Relaxed structures: P63/mmc WSe2(0001) on R-3 Ba2BiSbO6(11-20)

11 cells of WSe2(0001) on 2 of Ba2BiSbO6(11-20), with [5-4-10] along [2-201]; the film is strained by +2.2% and −3.0% in the plane and +0.7% along its normal. The learned potential PET-MAD placed the film on the substrate, for up to three pairs of terminations. DFT then relaxed up to 6 Å on each side of the interface, with the rest of the substrate held and the rest of the film rigid, and the same atoms of each slab alone.

The interface (24 Ba, 12 Bi, 72 O, 12 Sb, 88 Se and 44 W atoms), relaxed in r2SCAN+rVV10:
252
Lattice="-0.1034 8.5416 0 -12.0289 0 0 0 0 57.6" pbc="T T F"
O -11.348 4.296 7.226
O -5.334 4.296 7.226
O -7.792 8.514 7.266
O -1.778 8.514 7.266
Bi -9.514 4.289 8.101
Bi -3.5 4.289 8.101
Ba -6.373 2.16 8.198
Ba -0.358 2.16 8.198
Ba -6.419 6.386 8.275
Ba -0.404 6.386 8.275
O -9.287 2.007 8.407
O -3.272 2.007 8.407
Sb -9.132 0.021 8.495
Sb -3.117 0.021 8.495
O -9.387 6.573 8.559
O -3.373 6.573 8.559
O -11.002 0.048 9.075
O -4.987 0.048 9.075
O -7.334 4.133 9.804
O -1.319 4.133 9.804
O -10.436 4.222 10.083
O -4.422 4.222 10.083
O -8.119 0.083 10.162
O -2.105 0.083 10.162
O -6.091 6.296 11.086
O -0.076 6.296 11.086
Bi -6.057 0.004 11.329
Bi -0.042 0.004 11.329
Ba -9.053 2.303 11.315
Ba -3.039 2.303 11.315
Sb -6.076 4.305 11.283
Sb -0.062 4.305 11.283
Ba -9.137 6.33 11.337
Ba -3.122 6.33 11.337
O -12.019 2.326 11.546
O -6.004 2.326 11.546
O -7.613 4.459 12.561
O -1.599 4.459 12.561
O -10.823 4.488 12.849
O -4.809 4.488 12.849
O -10.382 8.325 12.807
O -4.368 8.325 12.807
O -7.578 8.354 13.094
O -1.563 8.354 13.094
O -9.025 1.977 14.057
O -3.011 1.977 14.057
Sb -9.022 0 14.344
Sb -3.007 0 14.344
Ba -6.05 2.129 14.344
Ba -0.035 2.129 14.344
Bi -9.073 4.271 14.344
Bi -3.059 4.271 14.344
Ba -12.097 6.413 14.344
Ba -6.083 6.413 14.344
O -9.122 6.564 14.632
O -3.107 6.564 14.632
O -10.569 0.188 15.594
O -4.555 0.188 15.594
O -7.323 4.054 15.84
O -1.309 4.054 15.84
O -7.765 0.217 15.882
O -1.75 0.217 15.882
O -10.533 4.083 16.127
O -4.519 4.083 16.127
O -12.084 6.248 17.09
O -6.07 6.248 17.09
Bi -6.014 0 17.377
Bi 0 0 17.377
Ba -9.038 2.142 17.377
Ba -3.024 2.142 17.377
Sb -6.066 4.271 17.377
Sb -0.052 4.271 17.377
Ba -9.108 6.4 17.377
Ba -3.094 6.4 17.377
O -6.063 2.294 17.665
O -0.048 2.294 17.665
O -7.613 4.459 18.627
O -1.599 4.459 18.627
O -10.823 4.488 18.915
O -4.809 4.488 18.915
O -10.382 8.325 18.873
O -4.368 8.325 18.873
O -7.578 8.354 19.16
O -1.563 8.354 19.16
O -9.078 1.948 20.182
O -3.071 1.948 20.183
Ba -12.043 1.971 20.397
Ba -6.035 1.977 20.401
Bi -9.03 4.27 20.384
Bi -3.016 4.272 20.376
Ba -12.066 6.481 20.375
Ba -6.055 6.481 20.388
Sb -9.112 8.508 20.438
Sb -3.099 8.509 20.432
O -9.105 6.514 20.626
O -3.09 6.513 20.613
O -4.654 0.039 21.635
O -10.664 0.059 21.642
O -6.996 4.19 21.569
O -0.965 4.173 21.555
O -7.744 0.132 21.915
O -1.724 0.132 21.901
O -10.107 4.215 22.625
O -4.104 4.234 22.61
O -11.823 6.24 23.13
Sb -5.958 4.248 23.22
Sb -11.971 4.255 23.213
O -5.83 6.235 23.185
O -5.805 2.266 23.304
O -11.829 2.279 23.368
Ba -8.763 6.406 23.449
Ba -2.766 6.435 23.42
Ba -8.729 2.106 23.538
Ba -2.692 2.137 23.506
Bi -11.71 8.502 23.603
Bi -5.683 8.54 23.603
O -3.709 0.003 24.414
O -1.401 4.348 24.422
O -7.396 4.272 24.456
O -9.862 8.468 24.454
Se -1.546 0.459 27.098
Se -10.304 1.261 27.121
Se -7.034 2.012 27.1
Se -3.762 2.788 27.106
Se -0.465 3.559 27.119
Se -9.254 4.334 27.109
Se -5.97 5.125 27.111
Se -2.705 5.894 27.105
Se -11.463 6.667 27.097
Se -8.178 7.446 27.112
Se -4.942 8.207 27.132
W -8.473 0.737 28.777
W -5.202 1.506 28.778
W -1.919 2.292 28.774
W -10.684 3.071 28.809
W -7.409 3.845 28.77
W -4.143 4.621 28.78
W -0.87 5.391 28.772
W -9.628 6.173 28.773
W -6.36 6.94 28.803
W -3.092 7.727 28.773
W -11.84 8.503 28.77
Se -1.542 0.458 30.439
Se -7.033 2.012 30.443
Se -3.757 2.784 30.441
Se -2.702 5.897 30.443
Se -11.462 6.671 30.44
Se -10.302 1.228 30.458
Se -0.497 3.569 30.462
Se -9.234 4.352 30.454
Se -5.972 5.105 30.46
Se -8.2 7.449 30.454
Se -4.916 8.226 30.46
Se -8.479 0.756 33.69
Se -5.208 1.532 33.69
Se -1.937 2.309 33.69
Se -10.695 3.085 33.69
Se -7.423 3.862 33.69
Se -4.152 4.638 33.69
Se -0.881 5.415 33.69
Se -9.639 6.191 33.69
Se -6.368 6.968 33.69
Se -3.096 7.744 33.69
Se -11.854 8.521 33.69
W -1.554 0.479 35.362
W -10.312 1.255 35.362
W -7.041 2.032 35.362
W -3.769 2.808 35.362
W -0.498 3.585 35.362
W -9.256 4.361 35.362
W -5.985 5.138 35.362
W -2.714 5.914 35.362
W -11.471 6.691 35.362
W -8.2 7.467 35.362
W -4.929 8.244 35.362
Se -8.479 0.756 37.035
Se -5.208 1.532 37.035
Se -1.937 2.309 37.035
Se -10.695 3.085 37.035
Se -7.423 3.862 37.035
Se -4.152 4.638 37.035
Se -0.881 5.415 37.035
Se -9.639 6.191 37.035
Se -6.368 6.968 37.035
Se -3.096 7.744 37.035
Se -11.854 8.521 37.035
Se -1.56 0.484 40.283
Se -10.317 1.261 40.283
Se -7.046 2.037 40.283
Se -3.775 2.814 40.283
Se -0.504 3.59 40.283
Se -9.261 4.367 40.283
Se -5.99 5.143 40.283
Se -2.719 5.92 40.283
Se -11.477 6.696 40.283
Se -8.205 7.473 40.283
Se -4.934 8.249 40.283
W -8.485 0.762 41.955
W -5.213 1.539 41.955
W -1.942 2.315 41.955
W -10.7 3.092 41.955
W -7.429 3.868 41.955
W -4.157 4.645 41.955
W -0.886 5.421 41.955
W -9.644 6.198 41.955
W -6.373 6.974 41.955
W -3.101 7.751 41.955
W -11.859 8.527 41.955
Se -1.559 0.485 43.627
Se -10.317 1.261 43.627
Se -7.045 2.038 43.627
Se -3.774 2.814 43.627
Se -0.503 3.591 43.627
Se -9.261 4.367 43.627
Se -5.989 5.144 43.627
Se -2.718 5.92 43.627
Se -11.476 6.697 43.627
Se -8.205 7.473 43.627
Se -4.933 8.25 43.627
Se -8.454 0.767 46.949
Se -5.183 1.543 46.949
Se -1.912 2.32 46.949
Se -10.67 3.096 46.949
Se -7.399 3.873 46.949
Se -4.127 4.649 46.949
Se -0.856 5.426 46.949
Se -9.614 6.202 46.949
Se -6.343 6.979 46.949
Se -3.071 7.755 46.949
Se -11.829 8.532 46.949
W -1.529 0.489 48.615
W -10.287 1.266 48.615
W -7.016 2.042 48.615
W -3.744 2.819 48.615
W -0.473 3.595 48.615
W -9.231 4.372 48.615
W -5.96 5.148 48.615
W -2.688 5.925 48.615
W -11.446 6.701 48.615
W -8.175 7.478 48.615
W -4.904 8.254 48.615
Se -8.452 0.765 50.284
Se -5.181 1.541 50.284
Se -1.91 2.318 50.284
Se -10.668 3.094 50.284
Se -7.396 3.871 50.284
Se -4.125 4.647 50.284
Se -0.854 5.424 50.284
Se -9.612 6.2 50.284
Se -6.34 6.977 50.284
Se -3.069 7.753 50.284
Se -11.827 8.53 50.284

The strained slab of P63/mmc WSe2(0001) alone (88 Se and 44 W atoms), relaxed in r2SCAN+rVV10:
132
Lattice="-0.1034 8.5416 0 -12.0289 0 0 0 0 38.4" pbc="T T F"
Se -1.517 0.478 7.591
Se -10.275 1.255 7.591
Se -7.004 2.031 7.591
Se -3.733 2.808 7.591
Se -0.461 3.584 7.591
Se -9.219 4.361 7.591
Se -5.948 5.137 7.591
Se -2.677 5.914 7.591
Se -11.434 6.69 7.591
Se -8.163 7.467 7.591
Se -4.892 8.243 7.591
W -8.442 0.756 9.26
W -5.171 1.532 9.26
W -1.899 2.309 9.26
W -10.657 3.085 9.26
W -7.386 3.862 9.26
W -4.115 4.638 9.26
W -0.843 5.415 9.26
W -9.601 6.191 9.26
W -6.33 6.968 9.26
W -3.059 7.744 9.26
W -11.816 8.521 9.26
Se -1.517 0.478 10.931
Se -10.274 1.255 10.931
Se -7.003 2.031 10.931
Se -3.732 2.808 10.931
Se -0.461 3.584 10.931
Se -9.219 4.361 10.931
Se -5.948 5.137 10.931
Se -2.676 5.914 10.931
Se -11.434 6.69 10.931
Se -8.163 7.467 10.931
Se -4.892 8.243 10.931
Se -8.405 0.762 14.234
Se -5.134 1.539 14.234
Se -1.863 2.315 14.234
Se -10.621 3.092 14.234
Se -7.35 3.868 14.234
Se -4.078 4.645 14.234
Se -0.807 5.421 14.234
Se -9.565 6.198 14.234
Se -6.294 6.974 14.234
Se -3.022 7.751 14.234
Se -11.78 8.527 14.234
W -1.48 0.485 15.906
W -10.238 1.261 15.906
W -6.967 2.038 15.906
W -3.696 2.814 15.906
W -0.424 3.591 15.906
W -9.182 4.367 15.906
W -5.911 5.144 15.906
W -2.64 5.92 15.906
W -11.397 6.697 15.906
W -8.126 7.473 15.906
W -4.855 8.25 15.906
Se -8.405 0.762 17.579
Se -5.134 1.539 17.579
Se -1.863 2.315 17.579
Se -10.621 3.092 17.579
Se -7.349 3.868 17.579
Se -4.078 4.645 17.579
Se -0.807 5.421 17.579
Se -9.565 6.198 17.579
Se -6.294 6.974 17.579
Se -3.022 7.751 17.579
Se -11.78 8.527 17.579
Se -1.486 0.491 20.827
Se -10.243 1.267 20.827
Se -6.972 2.044 20.827
Se -3.701 2.82 20.827
Se -0.43 3.597 20.827
Se -9.187 4.373 20.827
Se -5.916 5.15 20.827
Se -2.645 5.926 20.827
Se -11.403 6.703 20.827
Se -8.131 7.479 20.827
Se -4.86 8.256 20.827
W -8.411 0.769 22.499
W -5.139 1.545 22.499
W -1.868 2.322 22.499
W -10.626 3.098 22.499
W -7.355 3.875 22.499
W -4.083 4.651 22.499
W -0.812 5.428 22.499
W -9.57 6.204 22.499
W -6.299 6.981 22.499
W -3.027 7.757 22.499
W -11.785 8.534 22.499
Se -1.485 0.491 24.171
Se -10.243 1.267 24.171
Se -6.971 2.044 24.171
Se -3.7 2.82 24.171
Se -0.429 3.597 24.171
Se -9.187 4.373 24.171
Se -5.915 5.15 24.171
Se -2.644 5.926 24.171
Se -11.402 6.703 24.171
Se -8.131 7.479 24.171
Se -4.859 8.256 24.171
Se -8.38 0.773 27.493
Se -5.109 1.55 27.493
Se -1.838 2.326 27.493
Se -10.596 3.103 27.493
Se -7.325 3.879 27.493
Se -4.053 4.656 27.493
Se -0.782 5.432 27.493
Se -9.54 6.209 27.493
Se -6.269 6.985 27.493
Se -2.997 7.762 27.493
Se -11.755 8.538 27.493
W -1.455 0.496 29.159
W -10.213 1.272 29.159
W -6.942 2.049 29.159
W -3.671 2.825 29.159
W -0.399 3.602 29.159
W -9.157 4.378 29.159
W -5.886 5.155 29.159
W -2.614 5.931 29.159
W -11.372 6.708 29.159
W -8.101 7.484 29.159
W -4.83 8.261 29.159
Se -8.378 0.771 30.828
Se -5.107 1.548 30.828
Se -1.836 2.324 30.828
Se -10.594 3.101 30.828
Se -7.322 3.877 30.828
Se -4.051 4.654 30.828
Se -0.78 5.43 30.828
Se -9.538 6.207 30.828
Se -6.266 6.983 30.828
Se -2.995 7.76 30.828
Se -11.753 8.536 30.828

The interface (24 Ba, 12 Bi, 72 O, 12 Sb, 88 Se and 44 W atoms), relaxed in r2SCAN+rVV10:
252
Lattice="-0.1034 8.5416 0 -12.0289 0 0 0 0 57.6" pbc="T T F"
O -10.361 0.005 7.23
O -4.347 0.005 7.23
O -6.734 4.296 7.162
O -0.72 4.296 7.162
Bi -8.577 4.273 8.014
Bi -2.563 4.273 8.014
Ba -11.696 2.189 8.226
Ba -5.681 2.189 8.226
Ba -11.764 6.415 8.267
Ba -5.749 6.415 8.267
Sb -8.898 0.03 8.44
Sb -2.883 0.03 8.44
O -8.757 2.019 8.377
O -2.742 2.019 8.377
O -8.836 6.58 8.482
O -2.821 6.58 8.482
O -7.04 0.059 9.056
O -1.025 0.059 9.056
O -7.597 4.21 9.928
O -1.582 4.21 9.928
O -10.673 4.189 9.964
O -4.659 4.189 9.964
O -9.928 0.081 10.094
O -3.914 0.081 10.094
O -12.089 6.307 11.097
O -6.074 6.307 11.097
Bi -11.941 0.001 11.338
Bi -5.927 0.001 11.338
Ba -9.03 2.316 11.29
Ba -3.016 2.316 11.29
Sb -6.08 4.313 11.296
Sb -0.066 4.313 11.296
Ba -9.093 6.304 11.277
Ba -3.079 6.304 11.277
O -6.088 2.329 11.528
O -0.073 2.329 11.528
O -7.613 4.459 12.572
O -1.599 4.459 12.572
O -10.382 8.325 12.818
O -4.368 8.325 12.818
O -10.823 4.488 12.86
O -4.809 4.488 12.86
O -7.578 8.354 13.105
O -1.563 8.354 13.105
O -9.025 1.977 14.068
O -3.011 1.977 14.068
Sb -9.022 0 14.355
Sb -3.007 0 14.355
Ba -6.05 2.129 14.355
Ba -0.035 2.129 14.355
Bi -9.073 4.271 14.355
Bi -3.059 4.271 14.355
Ba -12.097 6.413 14.355
Ba -6.083 6.413 14.355
O -9.122 6.564 14.643
O -3.107 6.564 14.643
O -10.569 0.188 15.605
O -4.555 0.188 15.605
O -7.765 0.217 15.893
O -1.75 0.217 15.893
O -7.323 4.054 15.851
O -1.309 4.054 15.851
O -10.533 4.083 16.139
O -4.519 4.083 16.139
O -12.084 6.248 17.101
O -6.07 6.248 17.101
Bi -6.014 0 17.388
Bi 0 0 17.388
Ba -9.038 2.142 17.388
Ba -3.024 2.142 17.388
Sb -6.066 4.271 17.388
Sb -0.052 4.271 17.388
Ba -9.108 6.4 17.388
Ba -3.094 6.4 17.388
O -6.063 2.294 17.676
O -0.048 2.294 17.676
O -7.613 4.459 18.638
O -1.599 4.459 18.638
O -10.823 4.488 18.926
O -4.809 4.488 18.926
O -10.382 8.325 18.884
O -4.368 8.325 18.884
O -7.578 8.354 19.172
O -1.563 8.354 19.172
O -9.002 1.942 20.232
O -2.99 1.939 20.238
Ba -6.066 1.951 20.442
Bi -9.171 4.282 20.4
Bi -3.161 4.282 20.387
Sb -9.113 8.498 20.448
Sb -3.097 8.495 20.44
Ba -0.043 1.959 20.454
Ba -6.107 6.512 20.472
Ba -0.09 6.505 20.477
O -9.129 6.501 20.639
O -3.103 6.498 20.625
O -5.165 4.195 21.633
O -11.131 4.188 21.681
O -7.487 0.036 21.81
O -1.472 0.049 21.807
O -10.438 0.073 21.775
O -4.429 0.058 21.759
O -8.056 4.246 22.711
O -2.016 4.244 22.657
O -6.346 2.257 23.326
Sb -6.191 4.241 23.287
Sb -0.179 4.249 23.307
O -6.307 6.229 23.291
O -0.298 6.241 23.268
Ba -3.384 2.096 23.448
O -0.324 2.261 23.353
Ba -9.413 2.107 23.522
Ba -9.451 6.405 23.503
Ba -3.443 6.392 23.475
Bi -6.496 0.015 23.715
Bi -0.504 0.004 23.719
O -8.355 0.002 24.535
O -4.697 4.221 24.459
O -2.49 8.524 24.502
O -10.78 4.26 24.556
Se -9.967 0.736 27.178
Se -6.694 1.517 27.177
Se -3.417 2.29 27.17
Se -0.154 3.058 27.168
Se -8.899 3.841 27.175
Se -5.656 4.625 27.19
Se -2.366 5.396 27.158
Se -11.119 6.188 27.175
Se -7.845 6.942 27.183
Se -4.584 7.715 27.172
Se -1.28 8.503 27.204
W -8.131 0.236 28.84
W -4.856 1.011 28.838
W -10.348 2.57 28.843
W -3.812 4.123 28.834
W -0.527 4.895 28.831
W -9.29 5.672 28.847
W -2.741 7.229 28.837
W -1.585 1.792 28.852
W -7.072 3.344 28.859
W -6.02 6.445 28.862
W -11.495 8.004 28.872
Se -9.953 0.747 30.524
Se -6.687 1.505 30.515
Se -3.425 2.294 30.509
Se -0.15 3.072 30.515
Se -8.911 3.842 30.519
Se -5.631 4.617 30.529
Se -2.363 5.394 30.5
Se -11.123 6.161 30.521
Se -7.857 6.95 30.521
Se -4.57 7.728 30.514
Se -1.311 8.501 30.528
Se -8.131 0.261 33.757
Se -4.86 1.038 33.757
Se -1.589 1.814 33.757
Se -10.346 2.591 33.757
Se -7.075 3.367 33.757
Se -3.804 4.144 33.757
Se -0.533 4.92 33.757
Se -9.29 5.697 33.757
Se -6.019 6.473 33.757
Se -2.748 7.25 33.757
Se -11.506 8.026 33.757
W -9.963 0.76 35.429
W -6.692 1.537 35.429
W -3.421 2.313 35.429
W -0.15 3.09 35.429
W -8.908 3.866 35.429
W -5.636 4.643 35.429
W -2.365 5.42 35.429
W -11.123 6.196 35.429
W -7.852 6.973 35.429
W -4.58 7.749 35.429
W -1.309 8.525 35.429
Se -8.131 0.261 37.102
Se -4.86 1.038 37.102
Se -1.589 1.814 37.102
Se -10.346 2.591 37.102
Se -7.075 3.367 37.102
Se -3.804 4.144 37.102
Se -0.533 4.92 37.102
Se -9.29 5.697 37.102
Se -6.019 6.473 37.102
Se -2.748 7.25 37.102
Se -11.506 8.026 37.102
Se -9.969 0.766 40.35
Se -6.698 1.543 40.35
Se -3.426 2.319 40.35
Se -0.155 3.096 40.35
Se -8.913 3.872 40.35
Se -5.642 4.649 40.35
Se -2.37 5.425 40.35
Se -11.128 6.202 40.35
Se -7.857 6.978 40.35
Se -4.586 7.755 40.35
Se -1.315 8.531 40.35
W -8.136 0.268 42.022
W -4.865 1.044 42.022
W -1.594 1.821 42.022
W -10.351 2.597 42.022
W -7.08 3.374 42.022
W -3.809 4.15 42.022
W -0.538 4.927 42.022
W -9.296 5.703 42.022
W -6.024 6.48 42.022
W -2.753 7.256 42.022
W -11.511 8.033 42.022
Se -9.968 0.766 43.694
Se -6.697 1.543 43.694
Se -3.426 2.32 43.694
Se -0.155 3.096 43.694
Se -8.912 3.872 43.694
Se -5.641 4.649 43.694
Se -2.37 5.426 43.694
Se -11.128 6.202 43.694
Se -7.856 6.979 43.694
Se -4.585 7.755 43.694
Se -1.314 8.531 43.694
Se -8.106 0.272 47.016
Se -4.835 1.049 47.016
Se -1.564 1.825 47.016
Se -10.321 2.602 47.016
Se -7.05 3.378 47.016
Se -3.779 4.155 47.016
Se -0.508 4.931 47.016
Se -9.265 5.708 47.016
Se -5.994 6.484 47.016
Se -2.723 7.261 47.016
Se -11.481 8.037 47.016
W -9.938 0.771 48.682
W -6.667 1.548 48.682
W -3.396 2.324 48.682
W -0.125 3.101 48.682
W -8.883 3.877 48.682
W -5.611 4.654 48.682
W -2.34 5.43 48.682
W -11.098 6.207 48.682
W -7.827 6.983 48.682
W -4.556 7.76 48.682
W -1.284 8.536 48.682
Se -8.104 0.27 50.351
Se -4.833 1.047 50.351
Se -1.562 1.823 50.351
Se -10.319 2.6 50.351
Se -7.048 3.376 50.351
Se -3.777 4.153 50.351
Se -0.506 4.929 50.351
Se -9.263 5.706 50.351
Se -5.992 6.482 50.351
Se -2.721 7.259 50.351
Se -11.479 8.035 50.351
